Relaxed structures: ZnGeO3

In ZnGeO3, one Zn atom in 8 was replaced by As or Se. All runs used one cell of 40 atoms, in which the atoms and the lattice relaxed.

ZnGeO3 (Pnma), relaxed in r2SCAN0:
{"group": "Pnma", "cell": {"a": 5.04, "b": 7.242, "c": 4.948}, "sites": [["Ge", "4a", 0, 0, 0], ["O", "4c", 0.0551, 0.75, 0.1129], ["O", "8d", 0.1918, 0.5599, 0.6861], ["Zn", "4c", 0.0399, 0.25, 0.4945]]}

As substituting for Zn in ZnGeO3 (Pnma), 1 in 8, relaxed in r2SCAN:
40
Lattice="-5.1064 0 -4.9627 5.2304 0 -5.088 0 -7.3671 0" pbc="T T T"
O 0.41 -1.842 -9.456
O -0.974 -6.844 -8.355
O -0.974 -4.207 -8.355
As 0.123 -5.525 -7.598
Zn -0.114 -1.842 -7.511
O 2.662 -5.525 -6.964
O -2.896 -5.525 -6.893
O 1.052 -3.274 -6.645
O 1.052 -0.41 -6.645
O 3.656 -3.247 -5.964
O 3.656 -0.437 -5.964
O -1.54 -3.212 -5.936
O -1.54 -0.471 -5.936
O -0.314 -5.525 -5.737
Zn 2.5 -1.842 -5.076
Zn 2.852 -5.525 -5.008
Ge -5.044 -3.654 -5.02
Ge 0.066 -3.635 -5.034
Ge -5.044 -0.03 -5.02
Ge 0.066 -0.049 -5.034
Zn -2.357 -5.525 -4.936
Zn -2.67 -1.842 -4.949
O 0.382 -1.842 -4.477
O -3.452 -6.997 -4.089
O 1.65 -6.926 -4.144
O -3.452 -4.054 -4.089
O 1.65 -4.124 -4.144
O -0.909 -6.914 -3.486
O -0.909 -4.137 -3.486
O 2.931 -1.842 -3.125
O -2.202 -1.842 -3.013
Ge -2.525 -7.338 -2.468
Zn 0.158 -5.525 -2.496
Ge -2.525 -3.713 -2.468
Ge 2.537 -3.669 -2.512
Zn -0.204 -1.842 -2.54
Ge 2.537 -0.014 -2.512
O 0.977 -3.201 -1.632
O 0.977 -0.482 -1.632
O -0.229 -5.525 -0.488

As substituting for Zn in ZnGeO3 (Pnma), 1 in 8, relaxed in PBEsol:
40
Lattice="-5.1145 0 -4.9945 5.2022 0 -5.083 0 -7.387 0" pbc="T T T"
O 0.402 -1.847 -9.472
O -0.983 -6.872 -8.419
O -0.983 -4.209 -8.419
As 0.169 -5.54 -7.62
Zn -0.138 -1.847 -7.529
O 2.591 -5.54 -6.957
O -2.913 -5.54 -6.927
O 1 -3.306 -6.689
O 1 -0.388 -6.689
O 3.61 -3.24 -5.96
O 3.61 -0.454 -5.96
O -1.568 -3.22 -5.945
O -1.568 -0.474 -5.945
O -0.342 -5.54 -5.734
Zn 2.477 -1.847 -5.05
Zn -2.374 -5.54 -4.977
Zn 2.836 -5.54 -5.004
Ge 0.046 -3.655 -5.048
Zn -2.703 -1.847 -4.979
Ge 0.046 -0.038 -5.048
O 0.402 -1.847 -4.495
O 1.636 -6.938 -4.152
O 1.636 -4.142 -4.152
O -3.476 -6.984 -4.104
O -3.476 -4.097 -4.104
O -0.92 -6.924 -3.481
O -0.92 -4.157 -3.481
O 2.939 -1.847 -3.115
O -2.19 -1.847 -3.045
Zn -0.197 -1.847 -2.55
Ge -2.521 -7.363 -2.483
Zn 0.164 -5.54 -2.504
Ge -2.521 -3.718 -2.483
Ge 2.533 -3.682 -2.512
Ge 2.533 -0.012 -2.512
O 0.96 -3.209 -1.629
O 0.96 -0.484 -1.629
O -0.256 -5.54 -0.513
Ge 0.039 -3.669 -0.04
Ge 0.039 -0.024 -0.04

As substituting for Zn in ZnGeO3 (Pnma), 1 in 8, relaxed in r2SCAN+D3(BJ)-ATM:
40
Lattice="-5.0989 0 -4.9549 5.219 0 -5.0761 0 -7.3509 0" pbc="T T T"
O 0.407 -1.838 -9.435
O -0.972 -6.83 -8.342
O -0.972 -4.197 -8.342
As 0.127 -5.513 -7.585
Zn -0.121 -1.838 -7.494
O -2.891 -5.513 -6.88
O 2.651 -5.513 -6.949
O 1.046 -3.267 -6.633
O 1.046 -0.408 -6.633
O 3.645 -3.238 -5.951
O 3.645 -0.437 -5.951
O -1.539 -3.204 -5.925
O -1.539 -0.471 -5.925
O -0.314 -5.513 -5.724
Zn 2.488 -1.838 -5.066
Zn 2.848 -5.513 -4.997
Ge -5.039 -3.646 -5.009
Ge 0.064 -3.629 -5.024
Ge -5.039 -0.029 -5.009
Ge 0.064 -0.047 -5.024
Zn -2.35 -5.513 -4.927
Zn -2.673 -1.838 -4.943
O 0.381 -1.838 -4.468
O -3.447 -6.98 -4.083
O 1.647 -6.91 -4.136
O 1.647 -4.117 -4.136
O -3.447 -4.047 -4.083
O -0.908 -6.897 -3.478
O -0.908 -4.129 -3.478
O 2.924 -1.838 -3.119
O -2.199 -1.838 -3.01
Ge -2.521 -7.323 -2.464
Zn 0.161 -5.513 -2.491
Ge -2.521 -3.704 -2.464
Ge 2.531 -3.661 -2.506
Zn -0.207 -1.838 -2.534
Ge 2.531 -0.014 -2.506
O 0.973 -3.194 -1.628
O 0.973 -0.482 -1.628
O -0.23 -5.513 -0.488

As substituting for Zn in ZnGeO3 (Pnma), 1 in 8, relaxed in HSE06:
40
Lattice="-5.1005 0 -4.9568 5.2374 0 -5.0952 0 -7.3607 0" pbc="T T T"
O 0.414 -1.84 -9.468
O -0.97 -6.829 -8.338
O -0.97 -4.213 -8.338
As 0.12 -5.521 -7.602
Zn -0.096 -1.84 -7.519
O 2.678 -5.521 -6.976
O -2.892 -5.521 -6.892
O 1.057 -3.279 -6.644
O 1.057 -0.401 -6.644
O 3.666 -3.253 -5.974
O 3.666 -0.427 -5.974
O -1.534 -3.218 -5.932
O -1.534 -0.462 -5.932
O -0.299 -5.521 -5.748
Zn 2.517 -1.84 -5.075
Zn 2.856 -5.521 -5.014
Ge -5.031 -3.65 -5.022
Ge 0.073 -3.633 -5.039
Ge -5.031 -0.03 -5.022
Ge 0.073 -0.048 -5.039
Zn -2.351 -5.521 -4.931
Zn -2.652 -1.84 -4.941
O 0.381 -1.84 -4.489
O -3.449 -6.996 -4.079
O 1.655 -6.928 -4.147
O 1.655 -4.113 -4.147
O -3.449 -4.045 -4.079
O -0.904 -6.912 -3.493
O -0.904 -4.129 -3.493
O 2.933 -1.84 -3.12
O -2.204 -1.84 -2.999
Zn -0.198 -1.84 -2.552
Ge -2.526 -7.329 -2.463
Zn 0.153 -5.521 -2.494
Ge -2.526 -3.712 -2.463
Ge 2.541 -3.669 -2.513
Ge 2.541 -0.011 -2.513
O 0.983 -3.202 -1.635
O 0.983 -0.478 -1.635
O -0.221 -5.521 -0.475

Se substituting for Zn in ZnGeO3 (Pnma), 1 in 8, relaxed in r2SCAN:
40
Lattice="-5.0813 0 -5.0548 5.1627 0 -5.1369 0 -7.2623 0" pbc="T T T"
O 0.302 -1.816 -9.577
O -0.957 -6.78 -8.653
O -0.957 -4.114 -8.653
Se -0.051 -5.447 -7.795
Ge 2.615 -7.251 -7.662
Ge 2.615 -3.643 -7.662
Zn -0.102 -1.816 -7.574
O -2.882 -5.447 -7.076
O 2.612 -5.447 -7.109
O 0.983 -3.329 -6.76
O 0.983 -0.302 -6.76
O -1.499 -3.198 -6.068
O -1.499 -0.433 -6.068
O 3.577 -3.209 -6.031
O 3.577 -0.422 -6.031
Ge 0.042 -7.249 -5.07
Zn -2.402 -5.447 -5.11
O -0.383 -5.447 -5.15
Zn 2.77 -5.447 -5.143
Ge 0.042 -3.644 -5.07
Zn 2.48 -1.816 -5.088
Zn -2.665 -1.816 -5.043
O 0.4 -1.816 -4.619
O -3.383 -6.957 -4.231
O 1.659 -6.87 -4.182
O 1.659 -4.024 -4.182
O -3.383 -3.936 -4.231
O -0.862 -7.064 -3.36
O -0.862 -3.83 -3.36
O 2.912 -1.816 -3.129
O -2.342 -1.816 -3.043
Zn 0.045 -5.447 -2.589
Zn -0.227 -1.816 -2.633
Ge 2.513 -3.613 -2.543
Ge 2.513 -0.018 -2.543
O 1.009 -3.123 -1.606
O 1.009 -0.508 -1.606
O -0.19 -5.447 -0.57
Ge 0.059 -3.6 -0.074
Ge 0.059 -0.032 -0.074

Se substituting for Zn in ZnGeO3 (Pnma), 1 in 8, relaxed in PBEsol:
40
Lattice="-5.0834 0 -5.0673 5.1619 0 -5.1467 0 -7.2881 0" pbc="T T T"
O 0.314 -1.822 -9.586
O -0.958 -6.793 -8.668
O -0.958 -4.139 -8.668
Se -0.025 -5.466 -7.799
Ge 2.615 -7.276 -7.678
Ge 2.615 -3.656 -7.678
Zn -0.111 -1.822 -7.585
O -2.899 -5.466 -7.084
O 2.593 -5.466 -7.111
O 0.957 -3.359 -6.8
O 0.957 -0.285 -6.8
O -1.503 -3.195 -6.076
O -1.503 -0.449 -6.076
O 3.561 -3.212 -6.039
O 3.561 -0.432 -6.039
O -0.415 -5.466 -5.168
Ge 0.039 -7.272 -5.082
Zn -2.416 -5.466 -5.126
Zn 2.786 -5.466 -5.147
Ge 0.039 -3.66 -5.082
Zn -2.679 -1.822 -5.061
Zn 2.484 -1.822 -5.086
O 0.43 -1.822 -4.632
O -3.378 -6.975 -4.246
O 1.662 -6.882 -4.2
O 1.662 -4.05 -4.2
O -3.378 -3.957 -4.246
O -0.847 -7.086 -3.356
O -0.847 -3.846 -3.356
O -2.326 -1.822 -3.064
O 2.928 -1.822 -3.14
Zn 0.053 -5.466 -2.59
Zn -0.222 -1.822 -2.647
Ge 2.516 -3.628 -2.549
Ge 2.516 -0.016 -2.549
O 1.008 -3.122 -1.609
O 1.008 -0.522 -1.609
O -0.209 -5.466 -0.573
Ge 0.054 -3.61 -0.07
Ge 0.054 -0.034 -0.07

Se substituting for Zn in ZnGeO3 (Pnma), 1 in 8, relaxed in r2SCAN+D3(BJ)-ATM:
40
Lattice="-5.0718 0 -5.0438 5.1517 0 -5.1244 0 -7.2475 0" pbc="T T T"
O 0.3 -1.812 -9.553
O -0.955 -6.767 -8.633
O -0.955 -4.105 -8.633
Se -0.048 -5.436 -7.774
Ge 2.609 -7.236 -7.644
Ge 2.609 -3.635 -7.644
Zn -0.106 -1.812 -7.555
O -2.877 -5.436 -7.06
O 2.606 -5.436 -7.093
O 0.979 -3.323 -6.744
O 0.979 -0.3 -6.744
O -1.497 -3.191 -6.055
O -1.497 -0.432 -6.055
O 3.568 -3.202 -6.017
O 3.568 -0.422 -6.017
Ge 0.041 -7.235 -5.058
Zn -2.396 -5.436 -5.098
O -0.381 -5.436 -5.138
Zn 2.767 -5.436 -5.13
Ge 0.041 -3.636 -5.058
Zn 2.471 -1.812 -5.078
Zn -2.664 -1.812 -5.034
O 0.399 -1.812 -4.609
O -3.377 -6.943 -4.222
O 1.656 -6.855 -4.173
O 1.656 -4.017 -4.173
O -3.377 -3.929 -4.222
O -0.86 -7.05 -3.353
O -0.86 -3.821 -3.353
O 2.905 -1.812 -3.123
O -2.34 -1.812 -3.037
Zn 0.051 -5.436 -2.586
Zn -0.229 -1.812 -2.624
Ge 2.508 -3.606 -2.537
Ge 2.508 -0.018 -2.537
O 1.007 -3.116 -1.601
O 1.007 -0.508 -1.601
O -0.19 -5.436 -0.569
Ge 0.058 -3.593 -0.072
Ge 0.058 -0.031 -0.072

Se substituting for Zn in ZnGeO3 (Pnma), 1 in 8, relaxed in HSE06:
40
Lattice="-5.0775 0 -5.0491 5.1601 0 -5.1323 0 -7.2511 0" pbc="T T T"
O 0.296 -1.813 -9.574
O -0.953 -6.765 -8.641
O -0.953 -4.111 -8.641
Se -0.058 -5.438 -7.793
Ge 2.612 -7.239 -7.654
Ge 2.612 -3.638 -7.654
Zn -0.093 -1.813 -7.567
O -2.874 -5.438 -7.075
O 2.615 -5.438 -7.109
O 0.987 -3.329 -6.747
O 0.987 -0.296 -6.747
O -1.497 -3.202 -6.064
O -1.497 -0.424 -6.064
O 3.581 -3.211 -6.028
O 3.581 -0.415 -6.028
Ge 0.044 -7.238 -5.066
Zn -2.398 -5.438 -5.106
O -0.37 -5.438 -5.145
Zn 2.765 -5.438 -5.139
Ge 0.044 -3.639 -5.066
Zn 2.485 -1.813 -5.081
Zn -2.662 -1.813 -5.037
O 0.391 -1.813 -4.621
O -3.387 -6.95 -4.222
O 1.658 -6.867 -4.174
O 1.658 -4.01 -4.174
O -3.387 -3.927 -4.222
O -0.868 -7.055 -3.364
O -0.868 -3.822 -3.364
O 2.909 -1.813 -3.118
O -2.348 -1.813 -3.031
Zn 0.04 -5.438 -2.586
Zn -0.228 -1.813 -2.632
Ge 2.513 -3.609 -2.539
Ge 2.513 -0.017 -2.539
O 1.011 -3.124 -1.602
O 1.011 -0.501 -1.602
O -0.182 -5.438 -0.563
Ge 0.06 -3.596 -0.074
Ge 0.06 -0.03 -0.074

Se substituting for Zn in ZnGeO3 (Pnma), 1 in 8, relaxed in r2SCAN0:
40
Lattice="-5.0465 0 -5.0092 5.1266 0 -5.0898 0 -7.193 0" pbc="T T T"
O 0.286 -1.798 -9.496
O -0.948 -6.718 -8.573
O -0.948 -4.072 -8.573
Se -0.062 -5.395 -7.731
Ge 2.594 -7.181 -7.593
Ge 2.594 -3.608 -7.593
Zn -0.1 -1.798 -7.503
O 2.606 -5.395 -7.056
O -2.858 -5.395 -7.019
O 0.989 -3.292 -6.681
O 0.989 -0.304 -6.681
O -1.487 -3.18 -6.02
O 3.561 -3.185 -5.98
O -1.487 -0.417 -6.02
O 3.561 -0.411 -5.98
Zn -2.377 -5.395 -5.063
O -0.357 -5.395 -5.098
Zn 2.745 -5.395 -5.098
Ge 0.043 -7.182 -5.023
Ge 0.043 -3.608 -5.023
Zn -2.649 -1.798 -5
Zn 2.456 -1.798 -5.05
O 0.375 -1.798 -4.58
O -3.366 -6.897 -4.189
O -3.366 -3.892 -4.189
O 1.647 -6.814 -4.137
O 1.647 -3.975 -4.137
O -0.865 -7 -3.34
O -0.865 -3.79 -3.34
O 2.882 -1.798 -3.095
O -2.341 -1.798 -3.006
Zn 0.047 -5.395 -2.571
Zn -0.233 -1.798 -2.602
Ge 2.496 -3.578 -2.52
Ge 2.496 -0.018 -2.52
O 1.004 -3.101 -1.588
O 1.004 -0.496 -1.588
O -0.176 -5.395 -0.558
Ge 0.06 -3.567 -0.073
Ge 0.06 -0.029 -0.073
